Relaxed structures from a DFT study of CHCHCHCHC adsorbed on N/Ti-terminated TiN(100)

They can include metastable forms and reference structures, such as a clean host or a free molecule. Learned potentials proposed many of the starting structures, and made any amorphous part.

A slab (C5H4N48Ti48), relaxed in rev-vdW-DF2 with the first 48 atoms held:
105
Lattice="10.7848 0 0 -4.148 9.9552 0 0 0 25" pbc="T T F"
N 0.01 0 6
Ti 2.084 0.415 6
N 4.158 0.83 6
Ti 6.232 1.244 6
N 8.306 1.659 6
Ti -0.405 2.074 6
N 1.669 2.489 6
Ti 3.743 2.904 6
N 5.817 3.318 6
Ti 7.891 3.733 6
N -0.82 4.148 6
Ti 1.254 4.563 6
N 3.328 4.978 6
Ti 5.402 5.392 6
N 7.476 5.807 6
Ti -1.234 6.222 6
N 0.84 6.637 6
Ti 2.914 7.052 6
N 4.988 7.466 6
Ti 7.062 7.881 6
N -1.649 8.296 6
Ti 0.425 8.711 6
N 2.499 9.126 6
Ti 4.573 9.54 6
Ti 0.01 0 8.115
N 2.084 0.415 8.115
Ti 4.158 0.83 8.115
N 6.232 1.244 8.115
Ti 8.306 1.659 8.115
N -0.405 2.074 8.115
Ti 1.669 2.489 8.115
N 3.743 2.904 8.115
Ti 5.817 3.318 8.115
N 7.891 3.733 8.115
Ti -0.82 4.148 8.115
N 1.254 4.563 8.115
Ti 3.328 4.978 8.115
N 5.402 5.392 8.115
Ti 7.476 5.807 8.115
N -1.234 6.222 8.115
Ti 0.84 6.637 8.115
N 2.914 7.052 8.115
Ti 4.988 7.466 8.115
N 7.062 7.881 8.115
Ti -1.649 8.296 8.115
N 0.425 8.711 8.115
Ti 2.499 9.126 8.115
N 4.573 9.54 8.115
Ti 2.084 0.402 10.22
N 4.164 0.823 10.237
Ti 6.239 1.254 10.216
N 8.307 1.658 10.242
Ti -0.41 2.079 10.232
N 1.67 2.487 10.236
Ti 3.739 2.919 10.218
N 5.82 3.319 10.237
Ti 7.894 3.731 10.213
Ti 5.385 5.385 10.218
N 7.476 5.807 10.239
Ti -1.196 6.218 10.218
Ti 2.879 7.038 10.224
N 4.984 7.467 10.242
Ti 7.073 7.884 10.215
Ti 0.425 8.675 10.206
N 2.502 9.127 10.243
Ti 4.586 9.544 10.211
N -4.134 9.952 10.239
N -0.821 4.144 10.264
Ti 1.24 4.594 10.252
N 3.32 4.978 10.253
N 0.842 6.639 10.269
N -1.645 8.288 10.254
Ti 4.18 0.831 12.22
Ti 8.313 1.644 12.236
Ti 1.702 2.363 12.209
Ti 5.824 3.301 12.23
Ti 3.414 5.002 12.247
Ti 7.447 5.812 12.226
Ti 4.999 7.486 12.228
Ti 2.507 9.137 12.23
Ti 6.643 9.932 12.234
Ti -0.908 4.171 12.319
N -1.299 6.208 12.278
Ti -1.644 8.287 12.269
N 0.445 8.777 12.29
N 2.097 0.387 12.401
N 6.238 1.245 12.38
N -0.392 2.056 12.382
N 3.75 2.895 12.383
N 7.879 3.725 12.378
N 1.295 4.452 12.414
N 5.404 5.396 12.395
N 2.923 7.06 12.364
N 7.06 7.874 12.381
N 4.578 9.538 12.385
Ti 0.799 6.712 12.601
C 0.823 4.961 13.615
C 0.077 7.333 14.537
C 0.162 4.325 14.681
H 0.055 8.416 14.768
H 0.216 3.243 14.862
C -0.49 6.561 15.544
C -0.514 5.144 15.601
H -1.02 4.665 16.443
H -0.947 7.064 16.409

A slab (C5H4N48Ti48), relaxed in rev-vdW-DF2 with the first 48 atoms held:
105
Lattice="10.7848 0 0 -4.148 9.9552 0 0 0 25" pbc="T T F"
N 0.01 0 6
Ti 2.084 0.415 6
N 4.158 0.83 6
Ti 6.232 1.244 6
N 8.306 1.659 6
Ti -0.405 2.074 6
N 1.669 2.489 6
Ti 3.743 2.904 6
N 5.817 3.318 6
Ti 7.891 3.733 6
N -0.82 4.148 6
Ti 1.254 4.563 6
N 3.328 4.978 6
Ti 5.402 5.392 6
N 7.476 5.807 6
Ti -1.234 6.222 6
N 0.84 6.637 6
Ti 2.914 7.052 6
N 4.988 7.466 6
Ti 7.062 7.881 6
N -1.649 8.296 6
Ti 0.425 8.711 6
N 2.499 9.126 6
Ti 4.573 9.54 6
Ti 0.01 0 8.115
N 2.084 0.415 8.115
Ti 4.158 0.83 8.115
N 6.232 1.244 8.115
Ti 8.306 1.659 8.115
N -0.405 2.074 8.115
Ti 1.669 2.489 8.115
N 3.743 2.904 8.115
Ti 5.817 3.318 8.115
N 7.891 3.733 8.115
Ti -0.82 4.148 8.115
N 1.254 4.563 8.115
Ti 3.328 4.978 8.115
N 5.402 5.392 8.115
Ti 7.476 5.807 8.115
N -1.234 6.222 8.115
Ti 0.84 6.637 8.115
N 2.914 7.052 8.115
Ti 4.988 7.466 8.115
N 7.062 7.881 8.115
Ti -1.649 8.296 8.115
N 0.425 8.711 8.115
Ti 2.499 9.126 8.115
N 4.573 9.54 8.115
N 0.012 0.002 10.243
Ti 2.103 0.426 10.232
Ti 6.214 1.241 10.224
N 8.303 1.652 10.242
Ti -0.403 2.085 10.217
N 1.668 2.492 10.25
Ti 7.874 3.737 10.224
N -0.827 4.153 10.237
Ti 1.265 4.558 10.237
N 3.33 4.975 10.229
Ti 5.385 5.416 10.225
N 7.475 5.811 10.243
Ti -1.237 6.22 10.212
N 0.845 6.64 10.242
Ti 2.951 7.05 10.221
N 4.99 7.47 10.245
Ti 7.027 7.875 10.209
N -1.655 8.294 10.245
Ti 0.435 8.716 10.202
N 2.506 9.123 10.244
Ti 4.579 9.506 10.213
N 4.16 0.83 10.275
Ti 3.75 2.898 10.253
N 5.817 3.32 10.265
Ti 8.319 1.66 12.225
Ti 1.568 2.482 12.242
Ti -0.847 4.17 12.23
N 5.424 5.413 12.249
Ti 7.458 5.823 12.241
Ti 0.818 6.638 12.227
Ti -1.653 8.294 12.229
Ti 2.524 9.114 12.237
Ti 6.641 9.938 12.233
N 6.28 1.219 12.328
Ti 5.868 3.296 12.317
Ti 3.333 5.089 12.256
N 2.071 0.411 12.372
Ti 4.185 0.758 12.352
N -0.418 2.074 12.394
N 3.691 2.96 12.39
N 7.879 3.739 12.4
N 1.235 4.572 12.381
N -1.238 6.23 12.377
N 2.904 7.067 12.379
N 7.076 7.895 12.359
N 0.423 8.711 12.393
N 4.582 9.54 12.38
Ti 5.004 7.468 12.537
C 4.131 2.43 13.632
H 3.164 5 14.284
C 4.528 3.344 14.63
C 4.195 4.725 14.602
C 5.179 7.011 14.621
C 4.97 5.782 15.199
H 5.803 7.689 15.232
H 5.173 2.972 15.437
H 5.51 5.505 16.122

A slab (C5H4N48Ti48), relaxed in rev-vdW-DF2 with the first 48 atoms held:
105
Lattice="10.7848 0 0 -4.148 9.9552 0 0 0 25" pbc="T T F"
N 0.01 0 6
Ti 2.084 0.415 6
N 4.158 0.83 6
Ti 6.232 1.244 6
N 8.306 1.659 6
Ti -0.405 2.074 6
N 1.669 2.489 6
Ti 3.743 2.904 6
N 5.817 3.318 6
Ti 7.891 3.733 6
N -0.82 4.148 6
Ti 1.254 4.563 6
N 3.328 4.978 6
Ti 5.402 5.392 6
N 7.476 5.807 6
Ti -1.234 6.222 6
N 0.84 6.637 6
Ti 2.914 7.052 6
N 4.988 7.466 6
Ti 7.062 7.881 6
N -1.649 8.296 6
Ti 0.425 8.711 6
N 2.499 9.126 6
Ti 4.573 9.54 6
Ti 0.01 0 8.115
N 2.084 0.415 8.115
Ti 4.158 0.83 8.115
N 6.232 1.244 8.115
Ti 8.306 1.659 8.115
N -0.405 2.074 8.115
Ti 1.669 2.489 8.115
N 3.743 2.904 8.115
Ti 5.817 3.318 8.115
N 7.891 3.733 8.115
Ti -0.82 4.148 8.115
N 1.254 4.563 8.115
Ti 3.328 4.978 8.115
N 5.402 5.392 8.115
Ti 7.476 5.807 8.115
N -1.234 6.222 8.115
Ti 0.84 6.637 8.115
N 2.914 7.052 8.115
Ti 4.988 7.466 8.115
N 7.062 7.881 8.115
Ti -1.649 8.296 8.115
N 0.425 8.711 8.115
Ti 2.499 9.126 8.115
N 4.573 9.54 8.115
Ti 2.075 0.398 10.237
N 4.161 0.838 10.232
Ti 6.236 1.245 10.196
N 8.308 1.656 10.233
Ti -0.405 2.065 10.231
N 1.672 2.486 10.236
Ti 3.744 2.905 10.201
N 5.814 3.319 10.235
Ti 7.892 3.75 10.219
N -0.818 4.146 10.234
Ti 1.246 4.566 10.217
N 3.324 4.974 10.234
Ti 5.4 5.408 10.209
N 0.829 6.633 10.231
Ti 2.896 7.05 10.202
Ti 7.068 7.868 10.249
N -1.654 8.294 10.249
Ti 0.408 8.708 10.225
N 2.502 9.129 10.229
Ti 4.595 9.528 10.218
N 7.473 5.804 10.274
Ti -1.26 6.233 10.251
N 4.987 7.469 10.254
N -4.135 9.95 10.258
Ti 4.184 0.862 12.222
Ti 8.286 1.661 12.221
Ti 1.693 2.477 12.229
Ti 5.798 3.295 12.223
Ti -0.769 4.057 12.22
Ti 3.329 4.955 12.224
Ti 0.931 6.639 12.212
Ti 2.487 9.149 12.216
Ti -0.028 0.066 12.309
Ti 7.415 5.689 12.346
Ti 4.88 7.469 12.305
Ti -1.524 8.442 12.28
N 4.531 9.572 12.32
N 2.107 0.445 12.382
N 6.232 1.252 12.373
N -0.401 2.066 12.414
N 3.744 2.907 12.377
N 7.892 3.717 12.387
N 1.253 4.565 12.386
N 5.393 5.365 12.368
N -1.211 6.195 12.421
N 2.915 7.05 12.403
N 7.133 7.862 12.377
N 0.463 8.722 12.392
C 6.418 8.008 13.574
C -1.802 6.198 13.783
H -1.452 5.318 14.38
C -1.506 7.468 14.538
C 7.021 8.595 14.68
H -0.496 7.53 14.971
C -2.362 8.469 14.956
H 6.385 8.984 15.481
H -1.934 9.201 15.652

A slab (C5H4N48Ti48), relaxed in rev-vdW-DF2 with the first 48 atoms held:
105
Lattice="10.7848 0 0 -4.148 9.9552 0 0 0 25" pbc="T T F"
N 0.01 0 6
Ti 2.084 0.415 6
N 4.158 0.83 6
Ti 6.232 1.244 6
N 8.306 1.659 6
Ti -0.405 2.074 6
N 1.669 2.489 6
Ti 3.743 2.904 6
N 5.817 3.318 6
Ti 7.891 3.733 6
N -0.82 4.148 6
Ti 1.254 4.563 6
N 3.328 4.978 6
Ti 5.402 5.392 6
N 7.476 5.807 6
Ti -1.234 6.222 6
N 0.84 6.637 6
Ti 2.914 7.052 6
N 4.988 7.466 6
Ti 7.062 7.881 6
N -1.649 8.296 6
Ti 0.425 8.711 6
N 2.499 9.126 6
Ti 4.573 9.54 6
Ti 0.01 0 8.115
N 2.084 0.415 8.115
Ti 4.158 0.83 8.115
N 6.232 1.244 8.115
Ti 8.306 1.659 8.115
N -0.405 2.074 8.115
Ti 1.669 2.489 8.115
N 3.743 2.904 8.115
Ti 5.817 3.318 8.115
N 7.891 3.733 8.115
Ti -0.82 4.148 8.115
N 1.254 4.563 8.115
Ti 3.328 4.978 8.115
N 5.402 5.392 8.115
Ti 7.476 5.807 8.115
N -1.234 6.222 8.115
Ti 0.84 6.637 8.115
N 2.914 7.052 8.115
Ti 4.988 7.466 8.115
N 7.062 7.881 8.115
Ti -1.649 8.296 8.115
N 0.425 8.711 8.115
Ti 2.499 9.126 8.115
N 4.573 9.54 8.115
Ti 2.104 0.402 10.242
Ti 6.203 1.238 10.216
N 8.305 1.659 10.235
Ti -0.384 2.058 10.22
Ti 3.745 2.868 10.23
N 5.82 3.322 10.234
Ti 7.898 3.729 10.204
N -0.818 4.149 10.238
Ti 1.26 4.548 10.226
N 3.328 4.976 10.238
Ti 5.397 5.396 10.204
N 7.474 5.808 10.24
Ti -1.241 6.241 10.222
N 0.835 6.641 10.244
Ti 2.9 7.06 10.208
N 4.983 7.465 10.236
Ti 7.073 7.904 10.234
Ti 0.399 8.747 10.235
N 2.489 9.127 10.246
Ti 4.565 9.535 10.201
N 0.015 0.003 10.254
N 4.151 0.828 10.259
N 1.676 2.479 10.254
N -1.647 8.297 10.268
Ti 8.297 1.679 12.22
Ti 1.679 2.579 12.249
Ti 5.828 3.342 12.223
Ti -0.833 4.15 12.226
Ti 3.338 4.994 12.226
Ti 7.462 5.802 12.224
Ti 0.853 6.614 12.233
Ti 4.972 7.448 12.222
Ti 2.497 9.116 12.245
N 6.278 1.273 12.325
N 7.008 7.818 12.302
N 0.426 8.683 12.333
Ti 6.54 9.942 12.314
N -0.408 2.084 12.368
N 3.759 2.935 12.372
N 7.895 3.736 12.379
N 1.255 4.57 12.4
N 5.397 5.394 12.372
N -1.234 6.203 12.376
N 2.906 7.053 12.383
Ti -1.617 8.224 12.357
N 4.556 9.543 12.387
Ti 4.278 0.874 12.477
N 2.161 0.474 12.557
C -2.658 9.82 13.617
C 4.699 0.676 14.546
C -2.175 8.946 14.621
H 5.548 1.277 14.916
H -2.979 8.29 14.982
C -0.981 8.814 15.351
C 0.146 9.674 15.443
H -1.017 8.008 16.092
H 0.73 9.523 16.365
